Relaxed structures: Fm-3m Th(110) on P63mc AlN(11-20)

3 cells of Th(110) on 2 of AlN(11-20), with [001] along [0001]; the film is strained by +0.9% and −1.0% in the plane and +0.6% along its normal. The learned potential PET-MAD placed the film on the substrate, for up to three pairs of terminations. DFT then relaxed up to 6 Å on each side of the interface, with the rest of the substrate held and the rest of the film rigid, and the same atoms of each slab alone.

The interface (Al48N48Th21), relaxed in r2SCAN+rVV10:
117
Lattice="4.9718 0 0 0 10.7442 0 0 0 43.2" pbc="T T F"
N 3.107 0.896 6.833
N 0.623 4.478 6.834
N 3.107 6.269 6.833
N 0.623 9.85 6.834
Al 4.869 0.734 7.004
Al 2.385 4.64 7.001
Al 4.869 6.106 7.004
Al 2.385 10.012 7.001
Al 2.488 1.804 8.316
Al 0.001 3.568 8.315
Al 2.488 7.176 8.316
Al 0.001 8.94 8.315
N 0.591 1.79 8.354
N 3.077 3.582 8.352
N 0.591 7.162 8.354
N 3.077 8.954 8.352
N 3.063 0.905 9.909
Al 4.963 0.891 9.928
N 0.577 4.468 9.909
Al 2.478 4.482 9.927
N 3.063 6.277 9.909
Al 4.963 6.263 9.928
N 0.577 9.84 9.909
Al 2.478 9.854 9.927
N 0.582 1.79 11.462
Al 2.478 1.794 11.464
N 3.068 3.582 11.461
Al 4.963 3.579 11.463
N 0.582 7.162 11.462
Al 2.478 7.166 11.464
N 3.068 8.954 11.461
Al 4.963 8.951 11.463
N 3.066 0.895 13.01
Al 4.963 0.895 13.01
N 0.58 4.477 13.01
Al 2.478 4.477 13.01
N 3.066 6.267 13.01
Al 4.963 6.267 13.01
N 0.58 9.849 13.01
Al 2.478 9.849 13.01
N 0.58 1.791 14.561
Al 2.478 1.791 14.561
N 3.066 3.581 14.561
Al 4.963 3.581 14.561
N 0.58 7.163 14.561
Al 2.478 7.163 14.561
N 3.066 8.954 14.561
Al 4.963 8.954 14.561
N 3.066 0.895 16.112
Al 4.963 0.895 16.112
N 0.58 4.477 16.112
Al 2.478 4.477 16.112
N 3.066 6.267 16.112
Al 4.963 6.267 16.112
N 0.58 9.849 16.112
Al 2.478 9.849 16.112
N 0.58 1.791 17.663
Al 2.478 1.791 17.663
N 3.066 3.581 17.663
Al 4.963 3.581 17.663
N 0.58 7.163 17.663
Al 2.478 7.163 17.663
N 3.066 8.954 17.663
Al 4.963 8.954 17.663
N 3.065 0.9 19.224
Al 4.965 0.899 19.225
N 0.579 4.476 19.217
Al 2.477 4.472 19.215
N 3.065 6.264 19.209
Al 4.962 6.266 19.208
N 0.58 9.852 19.215
Al 2.478 9.853 19.211
N 0.584 7.17 20.748
N 0.58 1.788 20.789
Al 2.479 1.791 20.784
N 3.071 3.577 20.763
Al 4.964 3.576 20.767
Al 2.478 7.163 20.754
N 3.066 8.954 20.758
Al 4.963 8.96 20.767
N 3.07 0.887 22.342
N 0.59 4.48 22.315
Al 2.483 4.455 22.324
N 3.083 6.237 22.285
Al 4.97 6.267 22.292
Al 2.486 9.848 22.314
N 0.598 9.882 22.307
Al 4.965 0.916 22.366
N 3.081 3.532 23.84
Al 2.513 7.111 23.835
N 0.609 7.224 23.782
N 3.098 8.918 23.815
Al 2.489 1.713 23.935
N 0.574 1.796 23.94
Al 0.006 3.607 23.88
Al 0.017 9.02 23.859
Th 0.216 6.504 25.912
Th 2.684 9.396 26.046
Th 2.644 4.085 26.056
Th 0.243 1.325 26.254
Th 0.193 8.818 28.242
Th 0.183 4.539 28.321
Th 2.664 6.652 29.428
Th 2.67 2.931 29.776
Th 2.67 10.271 29.869
Th 0.184 1.215 31.577
Th 0.184 4.796 31.577
Th 0.184 8.377 31.577
Th 2.668 3.018 33.286
Th 2.668 6.599 33.286
Th 2.668 10.18 33.286
Th 0.186 1.235 35.014
Th 0.186 4.816 35.014
Th 0.186 8.397 35.014
Th 2.671 3.032 36.627
Th 2.671 6.613 36.627
Th 2.671 10.194 36.627

The strained slab of Fm-3m Th(110) alone (Th21), relaxed in r2SCAN+rVV10:
21
Lattice="4.9718 0 0 0 10.7442 0 0 0 24" pbc="T T F"
Th 2.663 2.588 6.786
Th 2.664 6.169 6.787
Th 2.664 9.749 6.787
Th 0.177 0.773 8.394
Th 0.178 4.356 8.394
Th 0.178 7.936 8.395
Th 2.664 2.534 10.255
Th 2.664 6.115 10.255
Th 2.663 9.697 10.255
Th 0.178 0.742 12.019
Th 0.178 4.323 12.019
Th 0.178 7.904 12.019
Th 2.662 2.545 13.727
Th 2.662 6.126 13.727
Th 2.662 9.707 13.727
Th 0.18 0.761 15.456
Th 0.18 4.343 15.456
Th 0.18 7.924 15.456
Th 2.665 2.559 17.069
Th 2.665 6.14 17.069
Th 2.665 9.721 17.069
